Relaxed structures from a DFT study of the 180° domain wall on (10-10) in R3c LiNbO3

They can include metastable forms and reference structures, such as a clean host or a free molecule. Learned potentials proposed many of the starting structures, and made any amorphous part.

The unit cell (LiNbO3), relaxed in r2SCAN+rVV10:
{"group": "R3c", "cell": {"a": 5.117, "c": 13.838}, "sites": [["Li", "6a", 0, 0, 0.2002], ["Nb", "6a", 0, 0, 0.4824], ["O", "18b", 0.011, 0.3761, 0.7525]]}

The unit cell (LiNbO3), relaxed in LDA:
{"group": "R3c", "cell": {"a": 5.068, "c": 13.689}, "sites": [["Li", "6a", 0, 0, 0.2003], ["Nb", "6a", 0, 0, 0.484], ["O", "18b", 0.0123, 0.3761, 0.7519]]}

The unit cell (LiNbO3), relaxed in HSE06:
{"group": "R3c", "cell": {"a": 5.131, "c": 13.844}, "sites": [["Li", "6a", 0, 0, 0.2005], ["Nb", "6a", 0, 0, 0.4821], ["O", "18b", 0.0094, 0.381, 0.7525]]}

The unit cell (LiNbO3), relaxed in r2SCAN:
{"group": "R3c", "cell": {"a": 5.138, "c": 13.884}, "sites": [["Li", "6a", 0, 0, 0.2003], ["Nb", "6a", 0, 0, 0.4822], ["O", "18b", 0.0102, 0.3781, 0.7525]]}

The unit cell (LiNbO3), relaxed in PBEsol:
{"group": "R3c", "cell": {"a": 5.133, "c": 13.825}, "sites": [["Li", "6a", 0, 0, 0.2007], ["Nb", "6a", 0, 0, 0.483], ["O", "18b", 0.0107, 0.3798, 0.7521]]}
